Relaxed structures: CsAuClF2

In CsAuClF2, a fraction x of the Cs atoms was replaced by Rb. Every composition used one cell of 10 atoms with 2 of these sites, and the atoms and the lattice relaxed.

CsAuClF2 (C2/m), relaxed in PBEsol+D3(BJ) (GPAW):
{"group": "C2/m", "cell": {"a": 9.866, "b": 6.381, "c": 8.652, "beta": 114.15}, "sites": [["Au", "2a", 0, 0, 0], ["Au", "2d", 0, 0.5, 0.5], ["Cl", "4i", 0.248, 0.5, 0.871], ["Cs", "4i", 0.2162, 0, 0.7183], ["F", "8j", 0.0722, 0.2777, 0.3959]]}

CsRbAu2Cl2F4 (Cm), relaxed in PBEsol (our DFT code):
{"group": "Cm", "cell": {"a": 10.206, "b": 6.392, "c": 8.596, "beta": 113.61}, "sites": [["Au", "2a", 0.0052, 0, 0.9887], ["Au", "2a", 0.4979, 0, 0.5085], ["Cl", "2a", 0.2462, 0, 0.1139], ["Cl", "2a", 0.2644, 0.5, 0.8633], ["Cs", "2a", 0.281, 0.5, 0.2821], ["F", "4b", 0.0741, 0.2813, 0.4128], ["F", "4b", 0.4214, 0.2163, 0.6051], ["Rb", "2a", 0.2144, 0, 0.7077]]}

CsRbAu2Cl2F4 (Cm), relaxed in PBEsol+D3(BJ) (GPAW):
{"group": "Cm", "cell": {"a": 9.645, "b": 6.207, "c": 8.526, "beta": 113.54}, "sites": [["Au", "2a", 0.0104, 0, 0.9901], ["Au", "2a", 0.4966, 0, 0.5088], ["Cl", "2a", 0.254, 0.5, 0.8632], ["Cl", "2a", 0.2672, 0, 0.1152], ["Cs", "2a", 0.2763, 0.5, 0.2748], ["F", "4b", 0.0718, 0.2696, 0.4049], ["F", "4b", 0.4219, 0.2277, 0.6147], ["Rb", "2a", 0.2081, 0, 0.7088]]}

CsRbAu2Cl2F4 (Cm), relaxed in rev-vdW-DF2 (CP2K):
{"group": "Cm", "cell": {"a": 9.725, "b": 6.335, "c": 9.062, "beta": 113.76}, "sites": [["Au", "2a", 0.0042, 0.5, 0.4882], ["Au", "2a", 0.4861, 0.5, 0.0132], ["Cl", "2a", 0.2279, 0.5, 0.8921], ["Cl", "2a", 0.2437, 0, 0.1354], ["Cs", "2a", 0.2309, 0, 0.7315], ["F", "4b", 0.0793, 0.2757, 0.3907], ["F", "4b", 0.4284, 0.2262, 0.5841], ["Rb", "2a", 0.2918, 0.5, 0.2902]]}

RbAuClF2 (C2/m), relaxed in PBEsol (our DFT code):
{"group": "C2/m", "cell": {"a": 10.118, "b": 6.254, "c": 8.324, "beta": 112.72}, "sites": [["Au", "2a", 0, 0, 0], ["Au", "2d", 0, 0.5, 0.5], ["Cl", "4i", 0.2413, 0, 0.1268], ["F", "8j", 0.0787, 0.2776, 0.4017], ["Rb", "4i", 0.2148, 0, 0.7093]]}

RbAuClF2 (C2/m), relaxed in rev-vdW-DF2 (CP2K):
{"group": "C2/m", "cell": {"a": 9.685, "b": 6.215, "c": 8.661, "beta": 111.97}, "sites": [["Au", "2a", 0, 0, 0], ["Au", "2d", 0, 0.5, 0.5], ["Cl", "4i", 0.2449, 0.5, 0.8746], ["F", "8j", 0.079, 0.2709, 0.3998], ["Rb", "4i", 0.2112, 0, 0.7143]]}
